Relaxed structures from a DFT study of these cases:
- an O vacancy with 2 N in place of 2 O beside it near the interface of amorphous HfO2 on amorphous In2O3
- an O vacancy near the interface of amorphous HfO2 on amorphous In2O3

They can include metastable forms and reference structures, such as a clean host or a free molecule. Learned potentials proposed many of the starting structures, and made any amorphous part.

A periodic cell (Hf40In52N2O155, charge +2), relaxed in r2SCAN:
249
Lattice="11 0 0 0 11 0 0 0 26.2338" pbc="T T T"
O 7.74 3.724 0.019
O 10.875 9.536 0.038
O 9.504 7.23 0.338
Hf 7.676 8.162 0.274
O 5.747 9.437 0.327
O 10.945 4.564 0.44
Hf 5.727 5.428 0.358
O 3.976 6.378 0.383
O 1.01 0.898 0.533
In 9.754 0.247 0.626
In 1.813 5.654 0.57
O 7.678 0.917 0.712
O 2.693 3.697 0.958
O 2.703 9.781 1.058
In 4.034 8.236 1.277
In 5.681 0.328 1.418
In 0.731 2.899 1.401
O 3.747 1.314 1.581
O 6.664 6.993 1.602
O 8.632 9.423 1.675
O 9.874 1.976 1.904
In 10.783 8.337 1.89
O 1.676 7.309 2.011
In 7.904 2.857 2.07
O 5.546 4.576 2.139
In 2.099 0.193 2.452
O 6.082 2.001 2.652
In 4.168 3.063 2.727
O 1.029 4.819 2.905
O 0.212 10.184 3.092
O 8.207 4.654 3.194
O 1.355 1.986 3.287
O 4.302 7.48 3.276
O 5.653 10.2 3.291
In 7.531 9.238 3.379
In 6.425 5.966 3.469
In 10.139 5.323 3.612
O 10.114 7.44 3.719
In 2.373 6.429 3.781
In 10.284 1.401 3.932
O 8.251 1.933 4.089
O 3.483 4.525 4.203
O 7.224 7.58 4.47
O 2.712 10.549 4.464
In 6.349 0.954 4.567
O 4.322 2.018 4.652
O 10.417 3.414 4.745
In 1.556 3.617 4.687
In 4.258 9.038 4.733
O 7.921 10.405 5.028
In 0.843 9.583 5.061
O 2.271 8.014 5.256
In 8.273 3.621 5.413
O 6.36 5.043 5.406
O 1.271 5.573 5.624
In 9.008 7.522 5.615
O 10.745 0.448 5.714
O 9.251 5.492 5.727
In 4.776 3.716 5.846
In 3.208 0.873 6.101
O 5.155 10.747 6.13
O 6.678 2.45 6.17
O 1.829 2.556 6.466
O 4.678 7.905 6.474
O 10.438 8.838 6.5
In 9.065 10.507 6.717
In 2.618 6.675 6.998
In 10.758 4.896 7.076
In 6.017 6.344 7.092
O 7.636 7.883 7.177
O 4.184 5.178 7.325
O 4.222 2.3 7.477
O 9.665 3.054 7.475
O 1.946 10.848 7.531
In 0.345 1.545 7.565
In 5.816 9.337 7.67
In 6.049 1.316 7.769
O 7.488 10.747 8.113
O 1.541 4.963 8.22
O 10.156 6.462 8.377
O 10.23 10.992 8.455
In 2.923 3.525 8.552
O 7.244 5.157 8.571
In 0.426 9.141 8.611
O 1.81 7.597 8.675
O 5.79 7.684 8.932
In 8.293 7.085 9.027
O 4.833 10.878 8.953
O 1.513 2.056 9.402
In 8.66 3.42 9.367
In 2.766 0.257 9.491
O 6.657 2.382 9.468
In 0.695 6.013 9.835
O 9.578 8.774 9.766
In 5.885 4.436 10.032
O 10.377 4.313 10.074
In 8.777 10.744 10.075
O 3.962 3.834 10.316
O 1.517 9.861 10.337
In 5.713 0.843 10.724
O 9.328 1.725 10.677
In 5.751 8.09 10.904
O 6.837 10.039 10.958
In 0.399 2.82 11.135
O 7.695 7.253 11.074
O 3.743 0.824 11.277
O 7.595 4.17 11.291
O 5.346 5.995 11.398
O 1.581 4.806 11.502
O 0.555 7.297 11.591
In 9.553 8.049 11.803
In 2.21 8.675 11.891
In 3.541 5.2 12.111
O 9.116 10.039 12.322
O 6.702 1.361 12.457
In 8.387 2.614 12.495
N 4.447 8.563 12.505
In 7.328 5.734 12.672
O 1.246 1.773 12.843
In 3.308 1.994 12.878
O 10.272 3.556 12.869
In 0.106 5.473 13.022
O 9.229 6.453 13.07
O 4.434 3.664 13.213
In 7.125 10.462 13.15
O 5.09 9.62 13.318
O 1.256 9.571 13.456
O 3.144 6.545 13.75
In 10.44 10.573 13.85
O 9.426 1.441 14.046
O 7.331 3.512 14.248
O 5.894 5.989 14.199
O 1.427 4.222 14.382
O 3.858 1.011 14.596
Hf 0.298 2.594 14.62
Hf 4.75 7.847 14.596
O 0.366 6.521 14.787
Hf 5.43 4.097 14.947
In 2.445 10.434 14.895
O 9.376 9.167 15.024
O 7.131 0.213 15.147
O 0.671 0.411 15.334
Hf 2.214 5.833 15.506
O 6.559 8.254 15.495
Hf 8.138 2.167 15.648
O 9.795 3.499 15.689
O 3.606 4.058 15.913
N 3.994 9.525 15.916
O 8.842 6.158 16.002
Hf 10.381 7.682 16.081
Hf 5.055 0.481 16.179
O 6.032 2.434 16.288
O 3.929 6.914 16.264
O 1.468 7.805 16.478
O 1.084 2.358 16.59
Hf 8.295 10.062 16.62
O 9.312 0.774 16.66
O 6.036 5.106 16.697
Hf 7.102 6.892 16.806
Hf 9.458 4.694 17.297
O 1.627 5.035 17.296
O 10.515 9.609 17.33
O 8.57 8.178 17.41
Hf 3.054 8.412 17.42
O 6.317 10.402 17.424
Hf 0.343 0.566 17.493
O 3.766 1.094 17.529
O 8.176 3.084 17.535
Hf 2.643 3.231 17.518
O 10.598 6.698 17.985
Hf 6.417 3.822 18.116
O 1.93 10.153 18.053
O 7.821 5.435 18.43
O 4.488 3.357 18.541
O 6.335 7.637 18.709
O 10.65 4.168 18.779
O 1.639 1.612 18.948
O 8.327 10.17 18.91
O 2.804 6.77 19.043
O 10.205 1.352 19.078
Hf 9.984 8.597 19.052
Hf 1.006 5.773 19.197
O 4.043 9.086 19.327
Hf 6.323 9.649 19.252
Hf 3.106 0.227 19.375
O 2.203 3.968 19.549
O 5.156 0.208 19.798
Hf 0.303 2.812 20.086
O 6.102 4.479 20.144
O 8.923 7.339 20.113
Hf 7.172 6.381 20.216
Hf 8.926 0.568 20.438
O 0.459 7.633 20.391
O 10.438 10.018 20.423
Hf 4.093 3.632 20.48
O 7.247 1.863 20.632
Hf 3.75 7.544 20.584
O 3.608 1.751 20.918
O 0.298 4.987 21.095
O 7.082 10.22 21.144
O 5.518 7.082 21.224
O 1.99 10.722 21.177
O 9.635 2.452 21.323
O 8.499 5.138 21.296
Hf 5.685 0.869 21.642
Hf 7.462 3.549 21.848
O 3.298 4.971 21.772
Hf 0.79 9.192 21.777
Hf 9.88 6.556 21.902
O 1.13 2.519 21.966
O 2.642 8.147 22.039
O 5.399 2.89 22.211
O 7.799 7.577 22.184
O 9.235 0.183 22.43
O 9.981 8.554 22.681
O 4.275 10.919 22.721
Hf 2.508 1.104 22.759
Hf 1.34 4.485 22.901
Hf 8.036 9.581 22.94
O 6.38 4.984 22.993
O 0.729 6.537 23.039
Hf 10.238 1.827 23.271
Hf 6.341 6.958 23.395
Hf 4.412 4.492 23.542
O 6.776 0.444 23.569
O 8.22 2.958 23.582
O 0.8 0.598 23.737
O 3.015 2.915 23.675
O 4.412 6.582 23.697
O 6.13 8.966 23.684
O 10.818 3.708 23.944
O 1.092 9.063 23.887
O 9.36 6.269 23.966
Hf 2.511 7.349 24.025
O 2.5 5.249 24.415
Hf 4.971 10.36 24.579
O 3.114 0.557 24.813
Hf 10.417 7.922 24.754
O 3.446 8.983 24.941
O 8.564 9.069 24.858
O 9.355 1.244 25.04
Hf 7.394 1.833 25.107
In 9.412 4.673 25.297
O 6.842 6.637 25.334
O 5.039 3.933 25.391
Hf 1.714 10.253 25.512
O 5.45 1.161 25.625
O 1.183 7.253 25.605
In 3.582 2.337 25.837

A periodic cell (Hf40In52N2O155, charge +2), relaxed in r2SCAN:
249
Lattice="11 0 0 0 11 0 0 0 26.2338" pbc="T T T"
O 10.877 9.475 0.023
Hf 5.531 5.472 0.338
O 9.504 7.162 0.337
Hf 7.695 8.125 0.26
O 5.803 9.454 0.277
O 10.938 4.555 0.443
O 1.053 0.824 0.542
O 3.841 6.436 0.548
In 9.8 0.2 0.653
O 7.704 0.844 0.747
In 1.751 5.688 0.696
O 2.693 3.67 0.981
O 2.786 9.69 1.108
In 5.702 0.329 1.405
In 0.742 2.869 1.373
In 4.278 8.277 1.434
O 3.764 1.276 1.59
O 6.459 7.177 1.662
O 8.646 9.353 1.69
O 9.885 1.964 1.882
In 10.708 8.34 1.928
In 7.912 2.852 2.052
O 5.561 4.595 2.107
O 1.524 7.316 2.127
In 2.115 0.153 2.45
O 6.086 2.007 2.646
In 4.172 3.062 2.697
O 1.016 4.808 2.877
O 8.212 4.687 3.115
O 0.184 10.208 3.073
O 5.609 10.16 3.246
O 1.361 1.968 3.266
O 4.255 7.486 3.423
In 7.472 9.176 3.357
In 6.437 5.949 3.463
In 10.133 5.351 3.595
In 2.353 6.461 3.825
O 10.014 7.466 3.761
In 10.29 1.428 3.907
O 8.25 1.961 4.087
O 3.493 4.509 4.175
O 7.145 7.568 4.521
O 2.681 10.551 4.481
In 6.334 0.938 4.568
O 4.339 1.991 4.646
In 1.566 3.617 4.635
O 10.423 3.44 4.742
In 4.238 9.045 4.866
In 0.794 9.595 5.035
O 7.885 10.412 4.963
O 2.238 8.061 5.331
In 8.257 3.614 5.421
O 6.372 5.01 5.41
O 1.276 5.597 5.567
O 10.73 0.477 5.688
O 9.209 5.498 5.675
In 8.943 7.529 5.666
In 4.772 3.698 5.82
In 3.202 0.871 6.103
O 6.681 2.403 6.201
O 5.102 10.681 6.165
O 1.845 2.562 6.412
O 10.37 8.896 6.484
O 4.615 7.895 6.66
In 9.011 10.582 6.656
In 10.754 4.927 6.975
In 2.618 6.73 7.016
In 6.006 6.314 7.125
O 7.545 7.88 7.202
O 4.165 5.179 7.255
O 9.664 3.094 7.428
In 0.35 1.603 7.514
O 4.205 2.31 7.496
O 1.903 10.875 7.561
In 6.022 1.353 7.851
In 5.77 9.309 7.858
O 1.554 5.02 8.127
O 7.441 10.771 8.078
O 10.07 6.464 8.275
O 10.165 0.108 8.388
In 0.384 9.267 8.53
In 2.996 3.644 8.551
O 7.265 5.152 8.58
O 1.751 7.701 8.668
O 4.787 10.91 9.014
In 8.241 7.135 9.073
O 5.918 7.674 9.184
O 1.561 2.161 9.349
In 8.711 3.486 9.306
In 2.732 0.33 9.501
O 6.665 2.385 9.58
In 0.658 6.068 9.682
O 9.55 8.849 9.659
O 10.44 4.37 10.011
In 8.702 10.817 9.982
O 4.046 4.249 10.214
In 6.044 4.485 10.18
O 1.334 10.046 10.366
O 9.408 1.786 10.629
In 5.694 0.815 10.843
O 6.846 10.062 10.907
In 0.43 2.891 11.046
O 7.9 7.23 11.185
In 5.752 8.059 11.236
O 3.691 1.025 11.255
O 7.863 4.274 11.257
O 0.434 7.217 11.422
O 1.704 4.8 11.452
In 9.634 8.229 11.72
In 2.04 8.636 11.686
O 5.733 5.856 11.785
In 3.656 5.461 12.022
O 9.214 10.228 12.146
N 3.777 7.724 12.244
In 8.4 2.639 12.385
O 6.805 1.308 12.513
O 1.098 1.667 12.748
O 10.3 3.675 12.843
In 0.273 5.492 12.85
In 7.637 5.785 12.802
In 3.179 1.996 12.977
O 4.422 3.57 13.181
In 10.712 0.057 13.266
O 6.169 8.758 13.264
In 7.355 10.423 13.252
O 9.503 6.804 13.365
O 0.766 9.262 13.363
O 9.373 1.59 13.98
O 7.312 3.773 14.13
O 4.239 0.535 14.21
O 1.576 4.043 14.275
O 4.039 5.917 14.282
Hf 4.826 7.888 14.476
O 6.56 6.311 14.58
O 0.857 6.492 14.554
Hf 0.202 2.687 14.655
Hf 5.364 4.336 14.818
O 8.925 9.28 14.902
N 4.003 10.2 14.928
Hf 10.305 7.758 15.088
In 1.956 9.937 15.062
O 7.112 0.439 15.163
O 0.629 0.554 15.161
Hf 8.031 2.332 15.529
Hf 2.407 5.557 15.504
O 9.732 3.727 15.633
O 3.583 3.858 15.95
Hf 5.083 0.687 16.144
O 5.945 2.646 16.127
O 3.216 7.529 16.112
O 5.872 8.342 16.093
O 0.858 8.55 16.054
O 9.192 6.503 16.236
O 9.253 1.077 16.59
O 0.919 2.506 16.617
Hf 7.085 6.916 16.555
Hf 8.276 10.285 16.605
O 5.695 5.357 16.729
Hf 9.39 4.74 17.322
O 1.731 5.161 17.347
O 10.184 9.887 17.327
O 8.025 3.27 17.443
O 6.26 10.68 17.388
Hf 0.176 0.717 17.453
O 3.68 1.158 17.451
Hf 2.581 3.163 17.619
Hf 2.16 8.239 17.674
O 7.983 8.448 17.703
O 1.744 10.292 17.772
Hf 6.249 4.009 18.036
O 7.653 5.648 18.276
O 0.397 7.386 18.262
O 4.435 3.353 18.57
O 10.601 4.394 18.803
O 1.57 1.635 18.927
Hf 9.859 8.659 18.927
O 8.325 10.504 18.881
O 10.152 1.479 19.102
Hf 6.505 9.693 19.118
O 3.365 9.097 19.179
Hf 3.004 0.149 19.33
O 2.916 6.614 19.265
O 5.876 7.81 19.351
Hf 1.086 5.787 19.465
O 2.158 3.932 19.613
O 5.035 10.886 19.831
O 8.996 7.211 19.988
O 6.117 4.461 20.094
Hf 0.271 2.868 20.153
Hf 7.128 6.389 20.291
O 10.43 9.902 20.36
Hf 8.928 0.604 20.485
Hf 4.114 3.58 20.55
Hf 3.997 7.657 20.515
O 7.213 1.797 20.649
O 0.477 7.41 20.749
O 3.636 1.663 20.84
O 7.12 10.173 21.101
O 1.956 10.678 21.144
O 0.268 4.865 21.205
O 8.444 5.096 21.308
O 9.609 2.459 21.372
O 5.437 6.665 21.512
Hf 5.657 0.747 21.596
Hf 0.831 9.096 21.806
Hf 7.46 3.474 21.884
O 3.222 4.74 21.915
Hf 9.87 6.515 21.918
O 1.119 2.432 21.976
O 2.773 8.02 22.043
O 7.781 7.534 22.072
O 5.378 2.819 22.178
O 9.263 0.109 22.431
O 9.985 8.501 22.71
O 4.257 10.846 22.711
Hf 2.496 1.014 22.781
Hf 8.024 9.523 22.924
Hf 1.329 4.398 23.029
O 6.441 4.786 23.183
O 0.64 6.398 23.236
Hf 10.24 1.731 23.312
Hf 6.448 6.795 23.445
O 6.764 0.313 23.533
O 8.228 2.787 23.564
Hf 4.423 4.381 23.616
O 0.812 0.495 23.735
O 6.138 8.82 23.667
O 2.992 2.793 23.771
O 1.151 8.963 23.867
O 10.796 3.588 24.031
O 9.213 6.232 23.958
O 4.542 6.419 24
Hf 2.593 7.259 24.049
O 2.519 5.176 24.478
Hf 5.003 10.273 24.565
O 3.125 0.422 24.838
Hf 10.451 7.83 24.753
O 8.55 8.983 24.843
O 3.501 8.887 24.933
O 9.364 1.094 25.042
Hf 7.421 1.736 25.128
In 9.391 4.65 25.317
O 4.975 3.865 25.5
O 6.876 6.533 25.452
O 5.465 1.108 25.593
O 1.251 7.282 25.646
Hf 1.778 10.085 25.565
In 3.535 2.232 25.866
O 7.818 3.558 26.209

A periodic cell (Hf40In52N2O155, charge +2), relaxed in r2SCAN:
249
Lattice="11 0 0 0 11 0 0 0 26.2338" pbc="T T T"
O 10.87 9.482 0.099
Hf 7.683 8.17 0.278
O 5.791 9.486 0.264
O 10.927 4.521 0.408
Hf 5.519 5.487 0.363
O 9.464 7.21 0.379
O 1.044 0.812 0.533
O 3.827 6.462 0.512
In 9.768 0.22 0.588
O 7.683 0.845 0.645
In 1.706 5.692 0.78
O 2.68 3.68 0.962
O 2.82 9.663 1.205
In 5.681 0.35 1.361
In 0.725 2.862 1.374
O 3.726 1.282 1.547
In 4.342 8.27 1.476
O 6.433 7.205 1.677
O 8.609 9.405 1.706
O 9.861 1.948 1.846
In 7.905 2.887 2.026
In 10.661 8.371 1.992
O 5.514 4.62 2.129
O 1.472 7.329 2.19
In 2.112 0.167 2.491
O 6.066 2.025 2.575
In 4.128 3.068 2.676
O 0.982 4.811 2.868
O 8.175 4.716 3.099
O 0.175 10.228 3.133
O 5.582 10.157 3.2
O 1.341 1.978 3.268
In 7.448 9.179 3.372
In 6.407 5.961 3.492
O 4.231 7.463 3.45
In 10.098 5.348 3.609
O 9.918 7.455 3.762
In 10.247 1.387 3.878
In 2.314 6.475 3.883
O 8.219 1.975 4.03
O 3.439 4.51 4.178
In 6.312 0.953 4.503
O 2.68 10.55 4.482
O 4.313 2.001 4.597
O 7.09 7.591 4.551
O 10.379 3.415 4.682
In 1.509 3.626 4.657
In 4.215 9.042 4.868
O 7.875 10.448 4.934
In 0.799 9.646 5.12
In 8.269 3.587 5.443
O 6.346 5.025 5.422
O 2.195 8.069 5.382
O 1.222 5.59 5.605
O 10.68 0.49 5.694
O 9.208 5.479 5.71
In 8.899 7.506 5.68
In 4.749 3.714 5.793
In 3.187 0.894 6.081
O 6.655 2.405 6.129
O 5.101 10.695 6.117
O 1.803 2.603 6.454
O 10.326 8.879 6.493
O 4.576 7.89 6.633
In 8.964 10.57 6.656
In 10.715 4.929 7.078
In 5.951 6.314 7.145
In 2.571 6.737 7.084
O 7.516 7.865 7.227
O 4.115 5.167 7.274
O 4.203 2.314 7.429
O 9.615 3.067 7.407
In 0.314 1.565 7.532
O 1.887 10.89 7.474
In 6.002 1.3 7.735
In 5.739 9.301 7.825
O 7.404 10.735 8.058
O 1.521 5.056 8.198
O 10.066 6.498 8.347
O 10.122 0.055 8.383
In 2.903 3.583 8.466
In 0.26 9.159 8.55
O 7.221 5.146 8.551
O 1.717 7.678 8.772
O 4.741 10.903 8.935
In 8.197 7.108 9.084
O 5.743 7.667 9.122
O 1.515 2.126 9.35
In 8.676 3.37 9.341
O 6.651 2.352 9.441
In 2.702 0.319 9.46
In 0.589 6.028 9.822
O 9.494 8.797 9.761
O 10.422 4.256 9.945
In 8.748 10.763 10.046
In 5.974 4.388 10.068
O 3.981 3.936 10.216
O 1.246 10.085 10.231
In 5.701 0.826 10.699
O 9.364 1.715 10.668
O 6.854 10.09 10.861
In 0.438 2.863 11.126
O 7.675 7.208 11.115
O 3.725 0.913 11.248
O 7.737 4.122 11.245
In 5.649 7.995 11.17
O 1.542 4.856 11.503
O 0.285 7.254 11.546
O 5.587 5.804 11.585
In 1.851 8.682 11.569
In 3.549 5.324 11.834
N 3.542 7.529 11.917
In 9.386 8.074 11.874
O 9.143 10.09 12.334
O 6.672 1.382 12.456
In 8.429 2.568 12.471
O 1.338 1.883 12.842
In 3.398 2.145 12.848
In 7.393 5.623 12.755
O 10.298 3.592 12.856
In 0.067 5.53 13.054
O 5.864 8.882 13.124
In 7.169 10.473 13.107
O 9.188 6.485 13.219
O 4.338 3.918 13.274
O 1.274 9.638 13.303
O 3.543 7.363 13.414
In 10.48 10.581 13.864
O 9.496 1.47 14.031
O 7.351 3.57 14.204
O 4.005 0.958 14.427
O 1.45 4.322 14.406
O 6.069 6.076 14.441
Hf 0.363 2.636 14.592
O 0.519 6.669 14.732
Hf 5.068 7.957 14.732
In 2.551 10.406 14.702
Hf 5.47 4.176 14.994
O 7.186 0.248 15.121
O 9.461 9.163 15.051
O 0.794 0.41 15.291
Hf 8.195 2.167 15.628
Hf 2.222 5.836 15.632
O 9.835 3.505 15.68
O 6.74 8.424 15.815
N 4.1 9.586 15.845
O 3.635 4.098 15.951
Hf 5.129 0.556 16.117
O 8.986 6.142 16.061
Hf 10.469 7.713 16.129
O 6.083 2.488 16.249
O 3.934 6.921 16.169
O 1.534 7.799 16.55
O 9.367 0.754 16.603
O 1.123 2.402 16.562
Hf 8.313 10.026 16.62
O 6.053 5.119 16.803
Hf 7.249 6.844 16.885
Hf 9.531 4.648 17.332
O 1.633 5.069 17.308
Hf 0.407 0.563 17.428
O 3.78 1.196 17.407
Hf 3.145 8.475 17.375
O 10.605 9.617 17.365
O 6.364 10.55 17.432
O 8.227 3.063 17.536
Hf 2.71 3.196 17.531
O 8.701 8.167 17.463
O 2.044 10.185 17.952
O 10.7 6.743 18.063
Hf 6.481 3.812 18.172
O 7.905 5.422 18.479
O 4.553 3.333 18.566
O 6.427 7.654 18.737
O 10.723 4.198 18.817
O 1.703 1.623 18.911
O 8.373 10.183 18.888
O 10.275 1.358 19.03
O 2.847 6.848 19.11
Hf 10.071 8.606 19.11
O 4.151 9.143 19.225
Hf 6.359 9.687 19.212
Hf 3.183 0.249 19.311
Hf 1.058 5.829 19.282
O 2.264 3.994 19.53
O 5.206 0.271 19.76
Hf 0.376 2.804 20.06
O 8.942 7.385 20.141
O 6.136 4.503 20.174
Hf 7.176 6.43 20.279
Hf 8.963 0.574 20.372
Hf 4.132 3.649 20.498
O 0.473 7.659 20.493
O 10.482 10.069 20.476
O 7.281 1.882 20.606
Hf 3.738 7.735 20.62
O 3.638 1.758 20.908
O 2.197 10.584 21.011
O 0.34 5.025 21.124
O 7.049 10.18 21.115
O 5.441 7.068 21.237
O 9.704 2.431 21.273
O 8.535 5.15 21.306
Hf 5.727 0.864 21.625
Hf 7.482 3.563 21.835
O 3.282 4.881 21.844
O 1.218 2.555 21.928
Hf 9.912 6.59 21.908
Hf 0.814 9.356 21.935
O 5.429 2.872 22.215
O 7.764 7.549 22.171
O 2.615 8.122 22.158
O 9.106 0.201 22.372
Hf 2.549 1.065 22.665
O 9.979 8.566 22.734
O 4.302 10.904 22.688
Hf 1.342 4.473 22.922
Hf 8.011 9.565 22.925
O 6.398 4.955 23.009
O 0.711 0.303 23.07
Hf 10.244 1.75 23.171
O 0.671 6.487 23.176
O 8.244 2.887 23.531
Hf 6.383 6.904 23.48
O 6.771 0.375 23.551
Hf 4.419 4.434 23.57
O 3.051 2.809 23.723
O 6.109 8.916 23.669
O 4.466 6.512 23.832
O 10.841 3.589 23.935
O 9.286 6.245 23.981
O 1.099 9 24.023
Hf 2.523 7.276 24.111
O 2.517 5.187 24.415
Hf 4.947 10.313 24.55
O 2.941 0.437 24.758
Hf 10.415 7.857 24.796
O 8.534 9.028 24.862
O 9.407 1.138 24.956
O 3.499 8.909 24.985
Hf 7.423 1.754 25.067
In 9.419 4.579 25.234
O 6.815 6.596 25.439
O 5.396 1.152 25.546
O 4.986 3.94 25.454
O 1.198 7.237 25.701
Hf 1.81 10.034 25.717
In 3.506 2.259 25.811
O 7.81 3.575 26.182

A periodic cell (Hf40In52N2O155, charge +3, net moment 1 μB), relaxed in r2SCAN:
249
Lattice="11 0 0 0 11 0 0 0 26.2338" pbc="T T T"
O 10.883 9.492 0.019
Hf 7.708 8.156 0.208
O 9.508 7.187 0.303
O 5.821 9.489 0.264
Hf 5.623 5.469 0.361
O 1.067 0.801 0.548
O 10.983 4.559 0.452
In 1.851 5.637 0.474
O 3.915 6.434 0.532
In 9.784 0.216 0.6
O 7.712 0.897 0.721
O 2.7 3.668 0.981
O 2.716 9.574 1.164
In 0.752 2.823 1.29
In 5.731 0.36 1.394
In 4.361 8.291 1.399
O 3.769 1.261 1.581
O 6.506 7.197 1.652
O 8.643 9.4 1.653
O 9.897 1.964 1.851
In 10.655 8.383 1.914
In 7.933 2.886 2.051
O 5.556 4.612 2.141
O 1.457 7.177 2.091
In 2.126 0.157 2.447
O 6.102 2.031 2.631
In 4.167 3.063 2.701
O 1.056 5.072 2.9
O 8.217 4.737 3.077
O 0.217 10.198 3.094
O 1.392 2.049 3.228
O 5.631 10.162 3.208
In 7.494 9.177 3.335
O 4.25 7.521 3.394
In 6.461 5.961 3.474
In 10.107 5.4 3.596
O 9.944 7.502 3.715
In 10.307 1.44 3.872
In 2.433 6.484 3.898
O 8.278 2.009 4.074
O 3.484 4.522 4.191
In 6.362 0.957 4.534
O 7.117 7.601 4.532
O 2.706 10.576 4.453
O 4.348 2.021 4.62
O 10.454 3.484 4.613
In 1.563 3.66 4.673
In 4.263 9.076 4.846
O 7.921 10.438 4.918
In 0.837 9.66 5.103
O 2.244 8.08 5.34
O 6.398 5.031 5.418
In 8.315 3.613 5.476
O 1.303 5.606 5.646
O 10.711 0.507 5.67
O 9.264 5.514 5.704
In 8.923 7.54 5.657
In 4.802 3.718 5.818
In 3.217 0.905 6.071
O 5.14 10.702 6.11
O 6.698 2.414 6.159
O 1.818 2.604 6.45
O 10.361 8.887 6.474
O 4.613 7.903 6.622
In 8.997 10.585 6.647
In 10.769 4.972 7.089
In 5.994 6.331 7.126
In 2.632 6.739 7.083
O 7.55 7.869 7.219
O 4.177 5.173 7.298
O 4.223 2.321 7.43
O 9.645 3.11 7.382
O 1.911 10.886 7.436
In 0.34 1.559 7.53
In 6.028 1.321 7.765
In 5.764 9.309 7.839
O 7.435 10.744 8.066
O 1.566 5.037 8.223
O 10.15 0.045 8.38
O 10.122 6.528 8.374
In 2.93 3.561 8.495
In 0.262 9.106 8.549
O 7.25 5.147 8.558
O 1.771 7.668 8.747
O 4.761 10.927 8.915
In 8.221 7.108 9.083
O 5.81 7.673 9.149
In 8.669 3.416 9.317
In 2.701 0.269 9.423
O 1.526 2.099 9.359
O 6.646 2.378 9.475
O 9.485 8.8 9.748
In 0.665 6.019 9.839
O 10.434 4.277 9.957
In 8.719 10.768 10.032
In 5.957 4.458 10.075
O 4.012 3.867 10.246
O 1.282 10.01 10.208
O 9.328 1.743 10.627
In 5.664 0.845 10.724
O 6.784 10.064 10.871
In 0.377 2.826 11.112
O 7.74 7.175 11.136
O 7.713 4.185 11.245
In 5.726 8.054 11.209
O 3.685 0.694 11.272
O 1.608 4.86 11.539
O 0.421 7.266 11.539
O 5.485 5.859 11.635
In 1.971 8.716 11.618
In 9.496 8.094 11.833
In 3.606 5.003 12.068
O 9.117 10.104 12.239
In 8.367 2.588 12.43
N 3.825 8.162 12.446
O 6.681 1.328 12.462
In 7.505 5.686 12.74
O 1.155 1.732 12.788
O 10.247 3.6 12.845
In 3.213 1.809 12.908
In 0.136 5.508 13.092
In 7.178 10.429 13.129
O 4.455 3.394 13.189
O 9.326 6.555 13.237
O 6.179 8.668 13.273
O 1.075 9.584 13.258
In 10.372 10.617 13.814
O 9.348 1.46 13.993
O 3.897 5.849 14.052
O 7.283 3.615 14.17
O 1.432 4.127 14.303
O 3.744 0.661 14.53
O 6.409 6.14 14.536
Hf 0.243 2.548 14.587
Hf 4.898 7.721 14.566
In 2.277 10.157 14.802
Hf 5.358 4.199 14.854
O 0.693 6.578 14.861
O 9.304 9.185 14.992
O 7.086 0.236 15.126
O 0.648 0.463 15.278
Hf 2.373 5.539 15.496
Hf 8.035 2.148 15.568
O 9.727 3.446 15.64
O 3.579 3.847 15.928
N 4.11 9.562 15.906
O 9.137 6.099 16.018
Hf 10.503 7.814 16.008
O 6.268 8.311 15.985
O 5.945 2.512 16.146
O 1.394 8.7 16.071
Hf 5.032 0.564 16.156
O 3.59 7.062 16.226
Hf 7.253 6.708 16.515
O 9.232 0.827 16.62
O 0.983 2.427 16.603
Hf 8.249 10.068 16.641
O 5.811 5.189 16.726
Hf 9.433 4.545 17.27
O 1.725 5.071 17.334
O 10.358 9.724 17.316
O 8.535 8.123 17.377
Hf 2.862 8.54 17.407
O 6.323 10.639 17.436
Hf 0.266 0.628 17.471
O 3.679 1.125 17.487
O 8.053 3.087 17.485
Hf 2.601 3.156 17.605
O 0.064 7.127 17.92
Hf 6.31 3.879 18.076
O 1.783 10.253 18.148
O 7.737 5.52 18.294
O 4.457 3.305 18.588
O 10.65 4.344 18.785
O 8.312 10.185 18.915
O 1.609 1.719 18.969
Hf 9.992 8.614 19.026
O 10.175 1.461 19.061
O 2.862 6.929 19.056
Hf 1.095 5.858 19.235
O 6.061 7.804 19.211
O 3.978 9.306 19.166
Hf 6.291 9.809 19.231
Hf 3.067 0.3 19.415
O 2.221 4.054 19.599
O 5.128 0.331 19.833
O 8.986 7.239 20.016
Hf 0.283 2.915 20.132
O 6.138 4.46 20.11
Hf 7.156 6.392 20.229
Hf 8.948 0.584 20.423
Hf 4.027 7.705 20.438
O 10.467 10.023 20.405
Hf 4.107 3.646 20.543
O 0.446 7.592 20.464
O 7.273 1.843 20.669
O 3.55 1.797 20.972
O 0.303 4.984 21.128
O 7.035 10.228 21.147
O 2.016 10.716 21.179
O 9.638 2.486 21.327
O 8.487 5.138 21.315
O 5.441 6.719 21.418
Hf 5.696 0.881 21.683
Hf 0.851 9.162 21.752
Hf 7.494 3.531 21.864
O 3.24 4.813 21.933
Hf 9.899 6.558 21.857
O 2.784 8.076 21.926
O 1.119 2.523 21.993
O 7.78 7.579 22.08
O 5.409 2.895 22.214
O 9.225 0.181 22.402
O 10.005 8.55 22.665
O 4.277 10.91 22.724
Hf 2.495 1.078 22.805
Hf 8.036 9.566 22.906
Hf 1.334 4.478 22.954
O 0.73 6.533 23.089
O 6.453 4.859 23.171
Hf 10.246 1.807 23.271
Hf 6.407 6.86 23.392
O 6.788 0.375 23.58
O 8.247 2.862 23.559
Hf 4.443 4.423 23.611
O 0.79 0.57 23.722
O 6.156 8.881 23.68
O 3.029 2.838 23.797
O 1.18 9.04 23.827
O 9.33 6.277 23.938
O 4.5 6.479 23.894
O 10.807 3.684 23.994
Hf 2.597 7.327 23.963
O 2.482 5.238 24.488
Hf 5.014 10.326 24.559
Hf 10.467 7.895 24.705
O 8.593 9.05 24.826
O 3.118 0.437 24.865
O 3.521 8.914 24.921
O 9.381 1.188 25.034
Hf 7.433 1.805 25.114
In 9.42 4.706 25.318
O 6.871 6.591 25.399
O 4.988 3.92 25.502
O 5.469 1.163 25.596
O 1.274 7.342 25.601
Hf 1.799 10.069 25.576
In 3.573 2.254 25.859
O 7.805 3.659 26.221
